Relaxed structures: Fm-3m SrO(100) on Pca21 HfO2(100)

2 cells of SrO(100) on 1 of HfO2(100), with [010] along [010]; the film is strained by −2.2% and −2.6% in the plane and +1.5% along its normal. The learned potential PET-MAD placed the film on the substrate, for up to three pairs of terminations. DFT then relaxed up to 6 Å on each side of the interface, with the rest of the substrate held and the rest of the film rigid, and the same atoms of each slab alone.

The interface (14 Hf, 42 O and 14 Sr atoms), relaxed in r2SCAN+rVV10:
70
Lattice="5.0147 0 0 0 5.0371 0 0 0 50.4" pbc="T T F"
O 0.015 3.817 7.334
O 2.463 1.127 7.52
Hf 1.203 2.534 8.269
Hf 3.792 4.989 8.45
O 2.72 3.434 9.137
O 0.083 1.286 9.385
O 0.11 3.794 9.924
O 2.738 0.844 10.263
Hf 3.818 2.518 10.859
Hf 1.179 5.009 11.184
O 2.18 3.27 11.755
O 4.831 1.26 12.176
O 4.823 3.772 12.483
O 2.146 0.694 12.971
Hf 1.165 2.522 13.489
Hf 3.849 0.003 13.83
O 2.869 3.213 14.348
O 0.203 1.261 14.885
O 0.203 3.779 15.045
O 2.869 0.694 15.582
Hf 3.849 2.522 16.1
Hf 1.165 0.003 16.441
O 2.146 3.213 16.959
O 4.812 1.261 17.497
O 4.812 3.779 17.656
O 2.146 0.694 18.193
Hf 1.165 2.522 18.711
Hf 3.849 0.003 19.052
O 2.869 3.213 19.571
O 0.179 1.259 20.033
O 0.176 3.811 20.442
O 2.83 0.74 20.8
Hf 3.809 2.464 21.314
Hf 1.2 0.045 21.778
O 2.326 3.397 22.268
O 0.081 1.559 22.575
O 2.449 0.9 23.493
O 0.106 4.134 23.479
Hf 1.341 2.566 24.013
Hf 3.832 0.129 24.675
O 2.797 3.436 25.042
O 0.253 1.471 25.263
O 3.594 0.233 26.803
Sr 3.685 2.761 27.245
Sr 1.159 0.317 27.328
O 1.154 2.89 27.672
O 1.151 0.312 29.995
Sr 1.158 2.823 30.02
O 3.664 2.798 30.029
Sr 3.661 0.285 30.073
Sr 1.155 0.295 32.63
O 3.663 0.295 32.63
O 1.155 2.813 32.63
Sr 3.663 2.813 32.63
O 1.155 0.295 35.243
Sr 3.663 0.295 35.243
Sr 1.155 2.813 35.243
O 3.663 2.813 35.243
Sr 1.155 0.295 37.856
O 3.663 0.295 37.856
O 1.155 2.813 37.856
Sr 3.663 2.813 37.856
O 1.154 0.294 40.462
Sr 3.662 0.294 40.468
Sr 1.155 2.813 40.468
O 3.662 2.812 40.462
O 3.661 0.288 42.977
O 1.154 2.807 42.977
Sr 1.154 0.292 43.061
Sr 3.662 2.81 43.061

The strained slab of Fm-3m SrO(100) alone (14 O and 14 Sr atoms), relaxed in r2SCAN+rVV10:
28
Lattice="5.0147 0 0 0 5.0371 0 0 0 28.8" pbc="T T F"
Sr 1.166 0.28 6.603
Sr 3.674 2.799 6.603
O 3.674 0.279 6.669
O 1.167 2.798 6.669
O 1.167 0.281 9.159
Sr 3.674 0.281 9.186
Sr 1.166 2.799 9.186
O 3.674 2.799 9.159
Sr 1.167 0.282 11.787
O 3.675 0.282 11.787
O 1.167 2.801 11.787
Sr 3.675 2.801 11.787
O 1.167 0.282 14.4
Sr 3.675 0.282 14.4
Sr 1.167 2.801 14.4
O 3.675 2.801 14.4
Sr 1.167 0.282 17.013
O 3.675 0.282 17.013
O 1.167 2.801 17.013
Sr 3.675 2.801 17.013
O 1.166 0.281 19.619
Sr 3.674 0.282 19.625
Sr 1.167 2.8 19.625
O 3.674 2.8 19.619
O 3.673 0.276 22.134
O 1.166 2.794 22.134
Sr 1.166 0.279 22.218
Sr 3.674 2.798 22.218
